Relaxed surfaces of Cu6SSe3 (Cmm2)

Miller indices refer to the conventional cell with roughly a = 8.9 Å, b = 8.9 Å, c = 8.5 Å. A slab's termination, or an adsorbate's site, needn't be the most stable one. Unless it was free, the lattice is the bulk crystal's, which may come from another functional.

A (001) slab with H added as an adsorbate (24 Cu, 1 H, 4 S and 12 Se atoms), relaxed in r2SCAN with the first 20 atoms held:
41
Lattice="6.2969 0 0 -0.1051 6.296 0 0 0 29.0691" pbc="T T F"
Se 1.662 1.69 5.72
Se 4.529 4.606 5.72
Cu 3.948 2.31 6.245
Cu 2.244 3.986 6.245
Cu 3.148 0 6.866
Cu -0.053 3.148 6.866
Cu 1.035 1.053 8.015
Cu 5.157 5.243 8.015
Se 4.919 1.356 8.146
Se 1.273 4.94 8.146
S 1.712 1.741 10.089
Cu 3.985 2.274 10.135
Cu 2.207 4.022 10.135
S 4.479 4.555 10.089
Cu 3.148 0 11.073
Cu -0.053 3.148 11.073
Cu 0.924 0.939 12.101
Cu 5.268 5.357 12.101
Se 4.835 1.437 12.261
Se 1.356 4.859 12.261
Se 1.653 1.692 14.292
Se 4.527 4.615 14.292
Cu 4.016 2.244 14.375
Cu 2.157 4.072 14.411
Cu -0.052 3.16 15.438
Cu 3.031 6.295 15.438
Cu 0.93 0.946 16.516
Cu 5.261 5.351 16.516
Se 4.822 1.45 16.561
Se 1.35 4.865 16.617
S 1.649 1.849 18.482
Cu 3.866 2.391 18.519
S 4.37 4.616 18.482
Cu 2.027 4.199 18.933
Cu 4.145 0.061 19.799
Cu 6.2 2.151 19.799
Cu 1.638 0.23 19.908
Cu 5.989 4.654 19.908
Se 1.514 4.704 21.261
Se 4.566 1.702 21.401
H 5.497 0.787 22.095

A (001) slab with H added as an adsorbate (24 Cu, 1 H, 4 S and 12 Se atoms), relaxed in r2SCAN with the first 20 atoms held:
41
Lattice="6.2969 0 0 -0.1051 6.296 0 0 0 29.0691" pbc="T T F"
Se 1.662 1.69 5.72
Se 4.529 4.606 5.72
Cu 3.948 2.31 6.245
Cu 2.244 3.986 6.245
Cu 3.148 0 6.866
Cu -0.053 3.148 6.866
Cu 1.035 1.053 8.015
Cu 5.157 5.243 8.015
Se 4.919 1.356 8.146
Se 1.273 4.94 8.146
S 1.712 1.741 10.089
Cu 3.985 2.274 10.135
Cu 2.207 4.022 10.135
S 4.479 4.555 10.089
Cu 3.148 0 11.073
Cu -0.053 3.148 11.073
Cu 0.924 0.939 12.101
Cu 5.268 5.357 12.101
Se 4.835 1.437 12.261
Se 1.356 4.859 12.261
Se 1.606 1.702 14.335
Se 4.556 4.573 14.28
Cu 4.01 2.217 14.372
Cu 2.172 4.055 14.388
Cu 3.019 6.279 15.342
Cu 6.243 3.126 15.469
Se 4.748 1.346 16.535
Cu 5.283 5.295 16.495
Se 1.411 4.96 16.591
Cu 0.884 1.03 16.711
Cu 3.333 2.313 18.159
S 4.631 4.163 18.369
Cu 2.423 4.671 18.734
S 1.237 1.937 18.799
Cu 0.207 3.969 19.543
Cu 4.385 5.555 20.023
Cu 0.384 0.256 20.232
Cu 2.699 0.911 20.18
Se 1.825 4.969 21.03
Se 4.775 1.31 21.277
H 4.572 0.525 22.511

A (001) slab (24 Cu, 4 S and 12 Se atoms), relaxed in r2SCAN with the first 20 atoms held:
40
Lattice="6.2969 0 0 -0.1051 6.296 0 0 0 29.0691" pbc="T T F"
Se 1.662 1.69 5.72
Se 4.529 4.606 5.72
Cu 3.948 2.31 6.245
Cu 2.244 3.986 6.245
Cu 3.148 0 6.866
Cu -0.053 3.148 6.866
Cu 1.035 1.053 8.015
Cu 5.157 5.243 8.015
Se 4.919 1.356 8.146
Se 1.273 4.94 8.146
S 1.712 1.741 10.089
Cu 3.985 2.274 10.135
Cu 2.207 4.022 10.135
S 4.479 4.555 10.089
Cu 3.148 0 11.073
Cu -0.053 3.148 11.073
Cu 0.924 0.939 12.101
Cu 5.268 5.357 12.101
Se 4.835 1.437 12.261
Se 1.356 4.859 12.261
Se 1.657 1.688 14.283
Se 4.531 4.611 14.283
Cu 4.025 2.234 14.399
Cu 2.163 4.065 14.4
Cu 3.147 0.002 15.443
Cu 6.242 3.15 15.443
Cu 0.921 0.944 16.498
Cu 5.263 5.36 16.498
Se 4.819 1.453 16.599
Se 1.366 4.85 16.597
S 1.766 1.795 18.424
S 4.426 4.5 18.424
Cu 4.063 2.197 18.837
Cu 2.114 4.114 18.842
Cu 1.872 0.146 19.853
Cu 0.119 1.93 19.86
Cu 6.077 4.422 19.853
Cu 4.264 6.145 19.86
Se 4.567 1.702 21.157
Se 1.62 4.6 21.17

A (001) slab with CO added as an adsorbate (1 C, 24 Cu, 1 O, 4 S and 12 Se atoms), relaxed in r2SCAN with the first 20 atoms held:
42
Lattice="6.2969 0 0 -0.1051 6.296 0 0 0 29.0691" pbc="T T F"
Se 4.852 1.421 5.708
Se 1.339 4.875 5.708
Cu 0.839 0.853 6.336
Cu 5.353 5.443 6.336
Cu 3.148 0 6.877
Cu -0.053 3.148 6.877
Cu 4.032 2.227 7.88
Cu 2.16 4.069 7.88
S 1.776 1.806 8.075
S 4.415 4.49 8.075
Cu 0.936 0.952 9.991
Se 4.838 1.435 10.01
Se 1.354 4.861 10.01
Cu 5.255 5.344 9.991
Cu 3.148 0 11.147
Cu -0.053 3.148 11.147
Cu 4.021 2.238 12.184
Cu 2.171 4.058 12.184
Se 1.653 1.68 12.261
Se 4.539 4.616 12.261
Se 4.829 1.443 14.326
Se 1.351 4.864 14.295
Cu 0.918 0.943 14.468
Cu 5.264 5.362 14.468
Cu 3.144 0.007 15.493
Cu 6.237 3.153 15.493
Cu 2.209 4.02 16.403
S 1.717 1.743 16.477
Cu 3.992 2.267 16.496
S 4.478 4.55 16.477
Se 1.296 4.918 18.401
Cu 0.96 1.012 18.509
Cu 5.196 5.319 18.509
Se 4.846 1.427 18.561
Cu -0.039 3.198 19.689
Cu 2.993 6.281 19.689
Cu 2.418 3.814 20.17
Se 1.609 1.681 20.785
Se 4.538 4.659 20.785
Cu 4.112 2.149 20.855
C 4.764 1.507 22.445
O 5.107 1.17 23.471

A (001) slab with CO added as an adsorbate (1 C, 24 Cu, 1 O, 4 S and 12 Se atoms), relaxed in r2SCAN with the first 20 atoms held:
42
Lattice="6.2969 0 0 -0.1051 6.296 0 0 0 29.0691" pbc="T T F"
Se 1.662 1.69 5.72
Se 4.529 4.606 5.72
Cu 3.948 2.31 6.245
Cu 2.244 3.986 6.245
Cu 3.148 0 6.866
Cu -0.053 3.148 6.866
Cu 1.035 1.053 8.015
Cu 5.157 5.243 8.015
Se 4.919 1.356 8.146
Se 1.273 4.94 8.146
S 1.712 1.741 10.089
Cu 3.985 2.274 10.135
Cu 2.207 4.022 10.135
S 4.479 4.555 10.089
Cu 3.148 0 11.073
Cu -0.053 3.148 11.073
Cu 0.924 0.939 12.101
Cu 5.268 5.357 12.101
Se 4.835 1.437 12.261
Se 1.356 4.859 12.261
Se 1.651 1.678 14.322
Se 4.533 4.608 14.296
Cu 4.021 2.231 14.388
Cu 2.164 4.057 14.387
Cu 6.243 3.141 15.415
Cu 3.038 6.295 15.416
Cu 5.255 5.343 16.546
Cu 0.936 0.95 16.644
Se 4.839 1.434 16.559
Se 1.354 4.862 16.558
S 4.435 4.505 18.483
S 1.717 1.747 18.631
Cu 2.177 4.021 18.648
Cu 3.987 2.238 18.651
Cu 6.187 3.169 19.639
Cu 3.07 6.231 19.654
Cu 5.528 5.613 20.081
Cu 1.016 1.035 20.76
Se 4.802 1.423 20.795
Se 1.348 4.821 20.796
C 1.64 1.662 22.372
O 1.946 1.97 23.418

A (001) slab (24 Cu, 4 S and 12 Se atoms), relaxed in r2SCAN with the first 20 atoms held:
40
Lattice="6.2969 0 0 -0.1051 6.296 0 0 0 29.0691" pbc="T T F"
Se 4.852 1.421 5.708
Se 1.339 4.875 5.708
Cu 0.839 0.853 6.336
Cu 5.353 5.443 6.336
Cu 3.148 0 6.877
Cu -0.053 3.148 6.877
Cu 4.032 2.227 7.88
Cu 2.16 4.069 7.88
S 1.776 1.806 8.075
S 4.415 4.49 8.075
Cu 0.936 0.952 9.991
Se 4.838 1.435 10.01
Se 1.354 4.861 10.01
Cu 5.255 5.344 9.991
Cu 3.148 0 11.147
Cu -0.053 3.148 11.147
Cu 4.021 2.238 12.184
Cu 2.171 4.058 12.184
Se 1.653 1.68 12.261
Se 4.539 4.616 12.261
Se 4.839 1.433 14.308
Se 1.359 4.856 14.311
Cu 0.926 0.937 14.478
Cu 5.271 5.355 14.478
Cu 3.152 0.003 15.496
Cu 6.242 3.145 15.496
Cu 3.992 2.267 16.443
Cu 2.207 4.022 16.445
S 1.724 1.749 16.488
S 4.472 4.543 16.488
Se 4.924 1.35 18.434
Se 1.273 4.941 18.433
Cu 1.042 1.054 18.557
Cu 5.155 5.237 18.557
Cu -0.047 3.135 19.715
Cu 3.057 6.291 19.715
Cu 2.26 3.97 20.309
Cu 3.964 2.294 20.353
Se 1.68 1.674 20.856
Se 4.546 4.588 20.856
